Relaxed point defects in BiAsO4 (I41/a)

Each is one defect in a periodic cell, named by the atoms that it adds and removes. Nearby atoms may have rearranged, and its site needn't be the most stable one. Unless it was free, the lattice is the bulk crystal's, which may come from another functional.

Bi in place of one O atom (As10Bi11O39, charge +3), loosely relaxed in r2SCAN:
60
Lattice="7.6436 2.5479 -5.8506 -2.5479 7.6436 -5.8506 7.6436 2.5479 5.8506" pbc="T T T"
O 6.855 10.161 -9.384
O 5.825 7.555 -8.46
As 4.878 8.843 -7.903
Bi 7.587 6.462 -7.333
O 6.202 9.493 -6.857
O 3.906 8.312 -6.533
O 6.361 4.546 -6.41
O 9.002 8.262 -6.358
O 3.779 5.517 -5.297
O 8.871 5.819 -5.251
O 6.181 6.992 -5.306
O 1.205 7.083 -5.284
O 11.516 12.248 -5.3
O 9.172 10.662 -5.171
Bi 5.26 9.074 -4.97
Bi 7.684 3.914 -4.457
As -0.045 6.337 -4.372
As 10.225 6.363 -4.422
Bi 2.473 3.734 -4.336
As 5.022 6.168 -4.337
Bi 8.181 8.924 -4.268
As 10.277 11.621 -4.31
Bi 2.172 8.897 -4.215
O 4.28 7.477 -3.501
O 4.31 2.583 -3.441
O 5.814 5.01 -3.425
O 10.778 5.087 -3.421
O 0.759 5.201 -3.402
O 9.709 7.706 -3.442
O 11.112 10.528 -3.241
O 6.854 2.699 -2.582
O 3.288 5.13 -2.358
O 6.992 7.635 -2.408
O 8.346 10.22 -2.387
O 1.757 2.52 -2.335
O 8.371 5.129 -2.332
O 11.994 7.552 -2.301
O 1.753 7.67 -2.344
As 2.562 6.413 -1.504
As 2.52 1.266 -1.449
Bi 5.09 3.834 -1.413
As 12.736 6.307 -1.396
As 7.621 6.383 -1.448
Bi 9.998 3.851 -1.342
Bi 10.233 8.792 -1.255
Bi 5.083 8.854 -1.283
O 1.276 0.531 -0.551
O 6.343 5.674 -0.574
O 3.815 7.121 -0.578
O 3.72 1.982 -0.486
O 11.516 5.538 -0.47
O 8.9 7.058 -0.513
O 3.853 4.45 0.542
O 6.387 8.122 0.526
O 6.459 3.23 0.699
O 8.955 4.423 0.675
Bi 5.125 6.284 1.434
As 7.701 3.951 1.886
O 6.966 5.449 2.314
O 5.819 2.543 3.491

Bi in place of one O atom (As10Bi11O39, charge +5), loosely relaxed in r2SCAN:
60
Lattice="7.6436 2.5479 -5.8506 -2.5479 7.6436 -5.8506 7.6436 2.5479 5.8506" pbc="T T T"
O 6.807 10.054 -9.223
O 5.718 7.601 -8.318
As 5.117 8.979 -7.575
Bi 7.653 6.371 -7.299
O 6.354 9.631 -6.568
O 9.048 8.2 -6.382
O 6.361 4.608 -6.347
O 4.067 8.4 -6.29
O 3.815 5.609 -5.273
O 8.888 5.721 -5.28
O 9.007 10.782 -5.332
O 1.124 7.062 -5.235
O 6.265 7.175 -5.21
O 11.503 12.173 -5.248
Bi 5.325 9.248 -4.623
Bi 7.669 3.868 -4.388
As 10.234 6.28 -4.432
As 10.19 11.557 -4.369
Bi 2.542 3.832 -4.32
As -0.105 6.284 -4.305
As 5.098 6.254 -4.343
Bi 2.191 8.782 -4.33
Bi 8.302 8.899 -4.324
Bi 12.469 8.958 -4.212
O 10.835 4.991 -3.481
O 4.317 7.535 -3.475
O 4.29 2.546 -3.449
O 5.82 5.042 -3.428
O 0.722 5.096 -3.418
O 9.66 7.537 -3.379
O 10.694 10.215 -3.426
O 6.779 2.51 -2.531
O 3.275 5.098 -2.429
O 8.429 5.082 -2.359
O 1.792 7.623 -2.387
O 6.926 7.581 -2.397
O 8.162 10.147 -2.389
O 1.727 2.519 -2.345
O 12.002 7.623 -2.284
As 7.804 6.433 -1.576
As 2.442 1.236 -1.47
Bi 4.947 3.689 -1.525
As 2.59 6.373 -1.527
Bi 10.267 3.882 -1.391
As 12.82 6.357 -1.442
Bi 5.095 8.852 -1.192
Bi 10.29 8.87 -1.239
O 3.743 1.917 -0.574
O 3.835 7.046 -0.581
O 9.004 7.106 -0.571
O 1.233 0.55 -0.485
O 11.589 5.609 -0.512
O 6.653 5.629 -0.445
O 6.456 3.209 0.504
O 3.851 4.434 0.556
O 6.329 8.091 0.592
O 8.96 4.415 0.685
As 7.31 4.64 0.848
O 6.807 5.327 2.28
O 5.93 2.602 3.466

Bi in place of one O atom (As10Bi11O39, charge -1), loosely relaxed in r2SCAN:
60
Lattice="7.6436 2.5479 -5.8506 -2.5479 7.6436 -5.8506 7.6436 2.5479 5.8506" pbc="T T T"
O 6.883 10.153 -9.268
O 5.709 7.714 -8.3
Bi 7.651 6.389 -7.412
As 5.044 8.974 -7.355
O 8.896 8.176 -6.635
O 6.309 9.682 -6.477
O 6.426 4.461 -6.407
O 3.86 8.253 -6.37
O 3.897 5.646 -5.26
O 6.321 7.094 -5.301
O 8.918 10.673 -5.35
O 8.834 5.753 -5.176
O 1.328 7.086 -5.197
O 11.378 12.168 -5.237
Bi 7.951 8.555 -4.487
Bi 2.554 3.932 -4.385
Bi 7.638 3.856 -4.402
Bi 2.593 8.884 -4.373
As 10.097 11.435 -4.397
As 10.223 6.267 -4.332
As 0.018 6.411 -4.337
As 5.129 6.364 -4.324
Bi 12.589 8.983 -4.244
O 4.207 2.443 -3.493
O 10.947 4.962 -3.533
O 5.856 5.083 -3.475
Bi 5.972 10.285 -3.454
O 0.769 5.194 -3.405
O 4.398 7.62 -3.429
O 10.792 10.221 -3.427
O 9.669 7.443 -3.225
O 3.352 5.233 -2.547
O 1.849 7.669 -2.458
O 6.795 2.549 -2.394
O 8.457 5.091 -2.391
O 12.182 7.595 -2.409
O 6.886 7.451 -2.349
O 1.911 2.928 -2.154
O 8.444 9.929 -2.179
As 2.422 1.207 -1.603
As 2.538 6.373 -1.608
Bi 4.861 3.638 -1.471
Bi 10.22 3.797 -1.461
As 7.777 6.333 -1.452
As 12.784 6.329 -1.447
Bi 10.201 8.945 -1.38
Bi 5.1 8.763 -1.187
O 3.755 1.879 -0.654
O 11.475 5.697 -0.555
O 3.685 6.995 -0.53
O 8.88 7.237 -0.524
O 6.593 5.52 -0.441
O 1.368 0.548 -0.346
O 8.945 4.807 0.243
O 6.142 3.224 0.392
O 3.701 4.504 0.526
O 6.447 8.137 0.641
As 7.385 4.346 0.905
O 6.901 5.462 2.141
O 5.791 2.479 3.527

Bi in place of one O atom (As10Bi11O39, charge -3), loosely relaxed in r2SCAN:
60
Lattice="7.6436 2.5479 -5.8506 -2.5479 7.6436 -5.8506 7.6436 2.5479 5.8506" pbc="T T T"
O 6.914 10.213 -9.36
O 5.68 7.688 -8.453
As 4.958 8.932 -7.559
Bi 7.558 6.58 -7.294
O 6.256 9.631 -6.742
O 8.828 8.376 -6.64
O 3.784 8.247 -6.536
O 6.384 4.56 -6.394
O 1.362 7.074 -5.27
O 8.807 5.798 -5.155
O 6.135 7.021 -5.197
O 8.856 10.921 -5.22
O 3.804 5.437 -5.139
Bi 7.65 3.842 -4.485
Bi 2.612 8.944 -4.498
As 0.068 6.442 -4.368
As 10.225 6.198 -4.306
As 10.159 11.622 -4.349
Bi 2.335 3.767 -4.24
As 5.043 6.15 -4.24
Bi 8.591 8.872 -4.222
Bi 5.773 9.24 -4.172
O 10.973 4.858 -3.588
O 10.842 10.295 -3.543
O 4.222 2.575 -3.405
O 5.862 4.92 -3.423
O 0.797 5.286 -3.357
O 4.273 7.293 -3.25
O 9.715 7.107 -2.975
O 6.723 2.53 -2.55
O 7.009 7.432 -2.473
O 12.281 7.559 -2.517
O 1.844 7.732 -2.498
O 3.27 5.089 -2.381
O 8.341 4.929 -2.277
O 1.637 2.964 -2.167
O 8.628 9.642 -2.173
As 2.46 1.262 -1.766
As 2.546 6.442 -1.622
Bi 10.16 3.779 -1.454
As 12.831 6.327 -1.488
Bi 4.935 3.774 -1.389
As 7.665 6.272 -1.445
Bi 5.286 8.917 -1.368
Bi 10.284 8.67 -1.293
O 11.478 5.693 -0.685
O 1.296 0.586 -0.551
O 3.701 1.968 -0.608
O 6.29 5.722 -0.6
O 3.612 7.091 -0.503
O 8.821 7.074 -0.452
O 8.762 4.618 0.409
O 3.579 4.576 0.55
O 13.883 4.707 0.551
O 6.515 8.183 0.606
O 6.046 3.5 0.671
Bi 5.078 6.399 1.374
As 7.509 4.07 1.518
O 7.022 5.604 2.174
O 5.97 2.546 3.487

Bi in place of one O atom (As10Bi11O39, charge +2, atomic moments summing to 0.9 μB), loosely relaxed in r2SCAN:
60
Lattice="7.6436 2.5479 -5.8506 -2.5479 7.6436 -5.8506 7.6436 2.5479 5.8506" pbc="T T T"
O 6.823 10.146 -9.283
O 5.769 7.659 -8.269
As 4.987 8.884 -7.368
Bi 7.591 6.368 -7.339
O 8.926 8.318 -6.849
O 6.293 4.596 -6.356
O 3.769 8.158 -6.428
O 6.188 9.585 -6.378
O 3.717 5.574 -5.326
O 1.163 7.147 -5.346
O 6.166 7.06 -5.262
O 8.965 11.024 -5.269
O 11.458 12.284 -5.272
O 8.873 5.689 -5.23
Bi 9.503 8.898 -4.825
Bi 2.54 8.96 -4.453
Bi 2.382 3.731 -4.436
Bi 7.638 3.895 -4.378
As 4.964 6.221 -4.365
As -0.045 6.42 -4.374
As 10.19 11.72 -4.287
As 10.172 6.146 -4.227
Bi 6.628 8.925 -4.125
O 5.816 5.067 -3.465
O 0.715 5.17 -3.505
O 10.815 10.357 -3.454
O 4.314 2.709 -3.402
O 10.917 4.866 -3.445
O 4.28 7.488 -3.421
O 9.485 7.25 -3.124
O 3.327 5.093 -2.603
O 1.778 7.742 -2.618
O 6.796 2.51 -2.388
O 12.05 7.657 -2.381
O 8.159 10.216 -2.415
O 1.72 2.518 -2.345
O 8.309 5.019 -2.277
O 6.843 7.572 -2.302
As 2.587 6.44 -1.927
As 12.729 6.387 -1.46
As 2.475 1.277 -1.429
Bi 5.091 3.846 -1.406
Bi 10.095 3.792 -1.402
As 7.615 6.333 -1.423
Bi 10.112 8.854 -1.31
Bi 4.997 8.875 -1.196
O 3.593 7.069 -0.659
O 11.422 5.678 -0.626
O 1.202 0.574 -0.516
O 3.725 2.018 -0.535
O 6.306 5.699 -0.533
O 8.802 7.108 -0.469
O 8.784 4.537 0.486
O 6.224 3.281 0.614
O 6.332 8.2 0.592
O 3.59 4.543 0.665
As 7.6 3.804 1.575
Bi 5.242 6.318 1.559
O 6.972 5.293 2.347
O 5.897 2.624 3.496

Bi in place of one O atom (As10Bi11O39, charge +4, atomic moments summing to 0.9 μB), loosely relaxed in r2SCAN:
60
Lattice="7.6436 2.5479 -5.8506 -2.5479 7.6436 -5.8506 7.6436 2.5479 5.8506" pbc="T T T"
O 6.855 10.107 -9.259
O 5.727 7.625 -8.335
As 4.972 8.903 -7.536
Bi 7.639 6.42 -7.295
O 6.213 9.616 -6.588
O 8.948 8.285 -6.478
O 6.351 4.612 -6.365
O 3.89 8.258 -6.371
O 3.792 5.592 -5.252
O 8.869 5.704 -5.254
O 1.198 7.091 -5.251
O 9.006 10.884 -5.322
O 11.511 12.18 -5.275
O 6.216 7.188 -5.246
Bi 5.577 9.28 -4.53
Bi 7.678 3.843 -4.41
As 10.215 11.601 -4.352
Bi 2.498 3.794 -4.329
As 10.184 6.214 -4.31
As -0.056 6.338 -4.33
As 5.086 6.252 -4.345
Bi 2.365 8.843 -4.332
Bi 8.493 8.981 -4.275
Bi 12.504 8.95 -4.211
O 10.881 4.903 -3.473
O 5.841 5.045 -3.452
O 4.301 2.593 -3.445
O 0.731 5.131 -3.427
O 4.363 7.514 -3.429
O 10.691 10.22 -3.438
O 9.482 7.204 -3.075
O 6.709 2.457 -2.552
O 3.254 5.083 -2.439
O 6.928 7.58 -2.381
O 1.852 7.658 -2.435
O 1.707 2.538 -2.332
O 8.384 4.933 -2.306
O 12.036 7.653 -2.322
O 8.208 10.224 -2.348
As 7.91 6.431 -1.667
As 2.58 6.379 -1.564
Bi 4.956 3.74 -1.532
As 12.82 6.361 -1.478
As 2.453 1.292 -1.428
Bi 10.279 3.81 -1.448
Bi 5.133 8.794 -1.189
Bi 10.264 8.871 -1.197
O 11.557 5.629 -0.589
O 3.82 7.027 -0.589
O 1.249 0.551 -0.481
O 3.734 2.017 -0.541
O 6.672 5.665 -0.513
O 8.969 7.068 -0.493
O 6.423 3.211 0.442
O 6.363 8.131 0.594
O 8.956 4.352 0.681
O 3.69 4.533 0.675
As 7.295 4.63 0.762
O 6.843 5.328 2.22
O 5.961 2.621 3.435

Bi in place of one O atom (As10Bi11O39, charge -2, atomic moments summing to 0.8 μB), loosely relaxed in r2SCAN:
60
Lattice="7.6436 2.5479 -5.8506 -2.5479 7.6436 -5.8506 7.6436 2.5479 5.8506" pbc="T T T"
O 6.89 10.148 -9.27
O 5.73 7.705 -8.308
Bi 7.668 6.394 -7.441
As 5.056 8.977 -7.385
O 8.818 8.2 -6.664
O 6.291 9.713 -6.493
O 6.458 4.454 -6.407
O 3.865 8.287 -6.385
O 3.95 5.699 -5.301
O 6.369 7.139 -5.327
O 8.952 10.663 -5.348
O 1.313 7.062 -5.221
O 11.393 12.168 -5.233
O 8.792 5.734 -5.146
Bi 7.635 3.835 -4.381
Bi 2.576 3.905 -4.387
As 5.174 6.399 -4.356
Bi 7.992 8.59 -4.433
Bi 2.573 8.91 -4.378
As 10.138 11.4 -4.38
As 10.179 6.264 -4.314
As 0.018 6.405 -4.335
O 10.95 4.965 -3.554
O 4.221 2.399 -3.489
O 5.883 5.109 -3.505
Bi 5.925 10.256 -3.475
O 0.759 5.172 -3.419
O 4.45 7.641 -3.438
O 10.841 10.17 -3.444
O 9.657 7.344 -3.105
O 3.371 5.269 -2.481
O 6.776 2.548 -2.396
O 6.941 7.507 -2.439
O 12.24 7.589 -2.431
O 1.846 7.666 -2.448
O 8.435 5.039 -2.32
O 1.953 2.949 -2.154
O 8.484 9.927 -2.203
As 2.41 1.187 -1.636
As 2.515 6.389 -1.569
As 7.754 6.367 -1.501
Bi 4.786 3.633 -1.416
Bi 10.236 3.841 -1.377
As 12.822 6.329 -1.448
Bi 10.223 8.927 -1.367
Bi 5.097 8.736 -1.187
O 3.717 1.854 -0.644
O 6.492 5.643 -0.553
O 11.501 5.74 -0.555
O 3.64 7.042 -0.479
O 8.848 7.218 -0.514
O 1.351 0.533 -0.376
O 9.193 4.802 0.416
O 3.507 4.605 0.482
O 5.75 3.309 0.595
O 6.433 8.143 0.648
As 7.391 4.231 0.728
Bi 5.045 6.351 1.562
O 6.998 5.361 2.04
O 5.787 2.436 3.565

Bi in place of one As atom (As9Bi11O40, charge -2), loosely relaxed in r2SCAN:
60
Lattice="7.6436 2.5479 -5.8506 -2.5479 7.6436 -5.8506 7.6436 2.5479 5.8506" pbc="T T T"
O 6.92 10.193 -9.382
O 5.824 7.813 -8.183
Bi 7.597 6.47 -7.394
As 5.031 9.002 -7.255
O 6.393 4.603 -6.42
O 3.819 8.152 -6.407
O 8.913 8.253 -6.42
O 6.201 9.776 -6.278
O 3.894 5.665 -5.381
O 1.205 7.07 -5.38
O 6.328 7.141 -5.3
O 9.018 10.7 -5.315
O 8.92 5.644 -5.247
O 11.467 12.189 -5.249
Bi 2.638 3.846 -4.44
Bi 7.643 3.82 -4.39
As -0.006 6.375 -4.401
As 5.105 6.364 -4.403
As 10.189 6.36 -4.375
Bi 2.455 8.889 -4.448
As 10.199 11.472 -4.375
Bi 7.67 8.827 -4.334
O 4.325 2.505 -3.48
O 5.823 5.097 -3.528
O 10.965 5.137 -3.476
O 0.766 5.195 -3.461
O 4.333 7.547 -3.465
O 9.493 7.574 -3.399
O 10.896 10.261 -3.396
O 5.995 9.765 -3.314
O 1.698 2.392 -2.494
O 6.863 2.57 -2.36
O 3.216 5.097 -2.359
O 8.424 5.069 -2.353
O 1.877 7.648 -2.366
O 11.981 7.646 -2.376
O 8.406 10.189 -2.373
O 6.927 7.478 -2.337
As 2.465 1.211 -1.523
As 2.545 6.374 -1.466
As 12.825 6.432 -1.523
Bi 5.148 8.818 -1.544
Bi 10.194 8.915 -1.463
Bi 4.998 3.775 -1.387
Bi 10.289 3.87 -1.383
As 7.706 6.285 -1.404
O 1.248 0.495 -0.574
O 3.654 1.995 -0.589
O 11.633 5.643 -0.596
O 3.818 7.042 -0.566
O 8.919 7.127 -0.55
O 6.521 5.52 -0.437
O 5.95 2.917 0.377
O 9.345 4.715 0.394
O 3.73 4.582 0.538
O 6.415 8.145 0.551
Bi 7.643 3.815 1.463
Bi 5.072 6.463 1.516
O 6.749 5.527 2.533
O 5.955 2.713 3.353

Bi in place of one As atom (As9Bi11O40, charge -1, atomic moments summing to 0.9 μB), loosely relaxed in r2SCAN:
60
Lattice="7.6436 2.5479 -5.8506 -2.5479 7.6436 -5.8506 7.6436 2.5479 5.8506" pbc="T T T"
O 6.925 10.185 -9.363
O 5.829 7.774 -8.187
Bi 7.606 6.439 -7.368
As 5.043 8.979 -7.269
O 6.378 4.593 -6.41
O 3.818 8.164 -6.406
O 8.905 8.252 -6.422
O 6.21 9.766 -6.293
O 3.882 5.665 -5.358
O 1.215 7.071 -5.357
O 8.927 5.649 -5.267
O 6.342 7.132 -5.301
O 9.002 10.708 -5.313
O 11.46 12.186 -5.268
Bi 7.643 3.82 -4.389
Bi 2.618 3.865 -4.426
As -0.013 6.368 -4.399
As 5.11 6.37 -4.4
As 10.194 6.355 -4.378
Bi 2.476 8.87 -4.431
As 10.193 11.479 -4.379
Bi 7.691 8.847 -4.35
O 4.334 2.519 -3.479
O 5.817 5.104 -3.51
O 10.955 5.124 -3.476
O 0.759 5.178 -3.464
O 4.34 7.563 -3.467
O 9.491 7.584 -3.422
O 10.896 10.252 -3.42
O 5.966 9.837 -3.345
O 1.705 2.395 -2.481
O 6.874 2.554 -2.369
O 3.215 5.087 -2.356
O 8.414 5.087 -2.365
O 11.991 7.647 -2.375
O 1.88 7.655 -2.361
O 8.398 10.187 -2.373
O 6.918 7.513 -2.339
As 2.488 1.221 -1.509
As 2.546 6.372 -1.465
As 12.802 6.422 -1.508
Bi 5.136 8.846 -1.516
Bi 10.193 8.917 -1.464
Bi 5.026 3.784 -1.413
Bi 10.26 3.861 -1.408
As 7.697 6.308 -1.418
O 1.266 0.504 -0.562
O 3.691 2.003 -0.588
O 11.596 5.638 -0.593
O 3.828 7.039 -0.568
O 8.922 7.12 -0.551
O 6.52 5.526 -0.449
O 6.017 2.95 0.416
O 9.273 4.688 0.426
O 3.743 4.576 0.539
O 6.4 8.153 0.549
Bi 7.643 3.818 1.462
Bi 5.051 6.441 1.5
O 6.779 5.454 2.497
O 5.946 2.707 3.367

As in place of one O atom (As11Bi10O39, charge +1), loosely relaxed in r2SCAN:
60
Lattice="7.6436 2.5479 -5.8506 -2.5479 7.6436 -5.8506 7.6436 2.5479 5.8506" pbc="T T T"
O 6.864 10.137 -9.289
O 5.771 7.622 -8.363
As 4.858 8.827 -7.613
Bi 7.637 6.421 -7.388
O 3.708 8.184 -6.545
O 8.886 8.345 -6.492
O 6.104 9.481 -6.54
O 6.352 4.605 -6.373
O 3.724 5.574 -5.271
O 8.904 5.708 -5.259
O 1.224 7.127 -5.305
O 6.091 7.111 -5.281
O 8.987 10.914 -5.321
O 11.49 12.252 -5.346
As 5.785 8.956 -4.803
Bi 2.422 3.692 -4.386
Bi 7.672 3.86 -4.428
As -0.003 6.397 -4.37
Bi 2.624 8.983 -4.372
As 10.244 11.609 -4.376
As 4.958 6.214 -4.294
As 10.239 6.221 -4.333
Bi 8.449 8.985 -4.255
O 4.337 2.61 -3.49
O 10.966 4.91 -3.505
O 5.829 5.032 -3.488
O 10.893 10.315 -3.467
O 0.751 5.188 -3.433
O 4.311 7.407 -3.286
O 9.62 7.213 -3.12
O 6.8 2.552 -2.52
O 7.034 7.646 -2.403
O 12.108 7.649 -2.357
O 1.834 7.715 -2.429
O 1.76 2.532 -2.319
O 8.322 5.011 -2.304
O 3.243 5.097 -2.347
O 8.318 10.289 -2.323
As 2.548 6.434 -1.558
Bi 10.189 3.863 -1.458
As 7.654 6.352 -1.481
As 12.804 6.37 -1.469
As 2.526 1.317 -1.371
Bi 5.065 3.877 -1.381
Bi 5.157 8.767 -1.297
Bi 10.159 8.804 -1.302
O 11.488 5.656 -0.637
O 6.28 5.772 -0.643
O 1.265 0.559 -0.514
O 3.749 2.064 -0.46
O 3.741 7.131 -0.538
O 8.843 7.06 -0.46
O 8.833 4.539 0.505
O 6.214 3.379 0.636
O 3.684 4.571 0.582
O 6.386 8.183 0.575
Bi 5.107 6.286 1.494
As 7.636 3.843 1.638
O 6.998 5.362 2.317
O 5.94 2.608 3.465

As in place of one O atom (As11Bi10O39, charge +3), loosely relaxed in r2SCAN:
60
Lattice="7.6436 2.5479 -5.8506 -2.5479 7.6436 -5.8506 7.6436 2.5479 5.8506" pbc="T T T"
O 6.509 9.819 -9.299
O 5.816 7.432 -8.351
As 5.059 8.941 -8.094
Bi 7.607 6.417 -7.31
O 6.215 9.577 -6.806
O 4.072 8.453 -6.58
O 6.323 4.583 -6.4
O 8.943 8.257 -6.34
As 5.185 9.221 -5.374
O 3.784 5.697 -5.282
O 8.91 5.79 -5.25
O 6.277 7.076 -5.301
O 11.469 12.288 -5.336
O 1.072 7.151 -5.19
O 9.13 10.647 -5.147
Bi 7.592 3.962 -4.454
As -0.114 6.236 -4.391
As 10.219 6.345 -4.358
Bi 2.532 3.83 -4.293
As 5.059 6.354 -4.342
Bi 7.952 8.859 -4.253
As 10.265 11.605 -4.336
Bi 2.257 8.858 -4.177
O 5.769 5.098 -3.456
O 4.33 2.585 -3.442
O 10.761 5.011 -3.409
O 0.708 5.111 -3.43
O 4.312 7.606 -3.448
O 9.634 7.711 -3.448
O 11.22 10.593 -3.278
O 6.846 2.798 -2.545
O 1.789 2.475 -2.36
O 6.944 7.608 -2.379
O 8.339 10.168 -2.376
O 3.23 5.131 -2.326
O 8.416 5.186 -2.312
O 11.926 7.53 -2.314
O 1.709 7.654 -2.341
Bi 5.055 3.811 -1.474
As 2.514 6.413 -1.458
As 2.538 1.23 -1.434
As 12.73 6.329 -1.404
As 7.631 6.395 -1.403
Bi 10.073 3.972 -1.253
Bi 5.062 8.829 -1.346
Bi 10.258 8.832 -1.311
O 3.794 7.108 -0.561
O 1.267 0.534 -0.539
O 3.788 1.936 -0.532
O 6.393 5.598 -0.542
O 8.921 7.135 -0.514
O 11.509 5.599 -0.443
O 6.392 8.012 0.447
O 6.689 3.08 0.598
O 3.907 4.365 0.631
O 9.016 4.523 0.711
Bi 5.174 6.198 1.436
As 7.875 3.841 1.918
O 6.936 5.229 2.371
O 5.791 2.562 3.482

As in place of one O atom (As11Bi10O39, charge +5), loosely relaxed in r2SCAN:
60
Lattice="7.6436 2.5479 -5.8506 -2.5479 7.6436 -5.8506 7.6436 2.5479 5.8506" pbc="T T T"
O 6.637 9.843 -9.123
O 5.764 7.493 -8.332
As 5.32 9.052 -7.88
Bi 7.696 6.353 -7.324
O 6.372 9.586 -6.581
O 6.345 4.61 -6.358
O 9.012 8.203 -6.366
O 4.205 8.447 -6.441
O 3.789 5.665 -5.252
O 6.197 7.206 -5.257
O 9.029 10.737 -5.258
O 11.479 12.206 -5.282
O 8.858 5.757 -5.249
O 1.047 7.156 -5.153
As 5.311 9.038 -5.146
Bi 7.599 3.919 -4.429
As 10.189 6.32 -4.376
Bi 2.571 3.859 -4.302
As -0.118 6.225 -4.34
As 5.05 6.315 -4.3
Bi 8.078 8.911 -4.266
Bi 12.499 8.92 -4.262
As 10.224 11.545 -4.34
Bi 2.276 8.863 -4.226
O 4.318 7.638 -3.494
O 4.319 2.549 -3.434
O 10.782 4.995 -3.45
O 0.716 5.051 -3.443
O 5.817 5.085 -3.446
O 9.611 7.629 -3.39
O 10.881 10.314 -3.352
O 6.809 2.611 -2.541
O 3.282 5.133 -2.41
O 1.765 7.636 -2.36
O 8.229 10.138 -2.37
O 1.783 2.521 -2.335
O 8.446 5.116 -2.316
O 6.878 7.535 -2.347
O 11.947 7.617 -2.28
As 2.476 1.231 -1.452
Bi 4.956 3.66 -1.493
As 2.559 6.38 -1.491
As 7.784 6.422 -1.49
As 12.778 6.379 -1.427
Bi 10.297 3.953 -1.308
Bi 5.065 8.863 -1.299
Bi 10.283 8.927 -1.269
O 3.798 1.893 -0.584
O 3.83 7.071 -0.582
O 1.232 0.56 -0.507
O 11.553 5.644 -0.468
O 8.982 7.165 -0.53
O 6.69 5.554 -0.353
O 6.554 3.079 0.488
O 6.317 8.066 0.541
O 3.845 4.391 0.599
O 9.024 4.409 0.716
As 7.366 4.507 0.914
O 6.806 5.198 2.324
O 5.819 2.587 3.483

As in place of one O atom (As11Bi10O39, charge +7), loosely relaxed in r2SCAN:
60
Lattice="7.6436 2.5479 -5.8506 -2.5479 7.6436 -5.8506 7.6436 2.5479 5.8506" pbc="T T T"
O 6.531 9.79 -9.178
O 5.828 7.442 -8.3
As 5.082 8.967 -8.086
Bi 7.773 6.452 -7.364
O 3.958 8.406 -6.625
O 6.169 9.528 -6.601
O 8.951 8.278 -6.405
O 6.009 4.827 -6.041
O 6.239 7.264 -5.518
As 5.127 8.762 -5.403
O 3.618 5.766 -5.21
O 8.857 5.855 -5.218
O 0.965 7.162 -5.175
O 9.219 10.658 -5.18
As 5.2 6.081 -4.699
As -0.166 6.187 -4.358
Bi 2.534 3.841 -4.295
Bi 7.703 3.972 -4.324
As 10.204 6.358 -4.346
Bi 2.165 8.872 -4.276
Bi 8.066 8.979 -4.306
As 10.316 11.654 -4.348
O 4.581 7.867 -3.981
O 4.341 2.607 -3.452
O 9.674 7.797 -3.483
O 10.734 4.997 -3.408
O 0.712 5.077 -3.424
O 5.847 5.195 -3.44
O 11.229 10.632 -3.279
O 1.797 2.515 -2.397
O 6.861 2.83 -2.444
O 3.237 5.114 -2.38
O 1.888 7.682 -2.38
O 8.245 10.156 -2.393
O 8.506 5.149 -2.289
O 6.852 7.485 -2.266
O 11.872 7.608 -2.221
As 2.448 1.238 -1.476
Bi 4.86 3.731 -1.532
As 2.588 6.409 -1.468
As 7.714 6.353 -1.412
Bi 10.275 3.906 -1.338
As 12.678 6.41 -1.308
Bi 5.054 8.906 -1.278
Bi 10.108 8.871 -1.292
O 1.165 0.596 -0.558
O 3.738 1.918 -0.582
O 3.893 7.022 -0.57
O 11.447 5.599 -0.415
O 8.904 7.106 -0.441
O 6.726 5.251 -0.301
O 14.061 4.709 0.528
O 6.308 7.974 0.516
O 3.947 4.293 0.672
O 9.159 4.325 0.741
As 7.511 4.328 1.021
O 6.973 2.677 1.086
Bi 4.925 6.268 1.625
O 6.844 5.115 2.328
O 5.879 2.728 3.65

As in place of one O atom (As11Bi10O39, charge -1), loosely relaxed in r2SCAN:
60
Lattice="7.6436 2.5479 -5.8506 -2.5479 7.6436 -5.8506 7.6436 2.5479 5.8506" pbc="T T T"
O 6.898 10.148 -9.273
O 5.76 7.681 -8.265
Bi 7.634 6.365 -7.383
As 5.074 8.931 -7.329
O 8.92 8.132 -6.592
O 6.401 4.467 -6.412
O 3.843 8.222 -6.385
O 6.335 9.634 -6.421
O 3.854 5.62 -5.263
O 6.28 7.073 -5.325
O 8.897 10.713 -5.318
O 11.389 12.18 -5.26
O 8.846 5.741 -5.206
O 1.309 7.068 -5.215
Bi 7.81 8.642 -4.497
Bi 7.646 3.825 -4.403
Bi 2.541 3.884 -4.397
As 10.216 6.31 -4.367
Bi 2.533 8.889 -4.408
As 10.127 11.44 -4.388
As 5.092 6.35 -4.341
As 0.011 6.386 -4.343
O 4.278 2.481 -3.477
O 10.917 5.016 -3.513
O 5.842 5.086 -3.485
O 10.862 10.212 -3.464
O 0.757 5.15 -3.424
O 9.632 7.547 -3.355
O 4.364 7.605 -3.444
As 6.18 10.358 -3.253
O 3.336 5.191 -2.516
O 6.872 2.537 -2.366
O 8.396 5.117 -2.377
O 1.815 7.648 -2.44
O 6.94 7.564 -2.418
O 12.146 7.58 -2.415
O 1.918 2.814 -2.178
O 8.537 10.103 -2.186
As 2.528 6.361 -1.584
As 2.482 1.246 -1.528
Bi 4.994 3.744 -1.467
Bi 10.169 3.812 -1.458
As 7.651 6.348 -1.452
As 12.772 6.32 -1.465
Bi 10.214 8.902 -1.432
Bi 5.082 8.794 -1.34
O 3.767 1.967 -0.567
O 6.341 5.676 -0.586
O 11.47 5.667 -0.573
O 3.671 7.026 -0.531
O 8.856 7.172 -0.549
O 1.378 0.56 -0.367
O 8.779 4.739 0.292
O 6.279 3.2 0.46
O 3.771 4.497 0.526
O 6.427 8.167 0.613
As 7.536 4.045 1.249
Bi 5.014 6.397 1.47
O 6.91 5.332 2.195
O 5.817 2.497 3.492
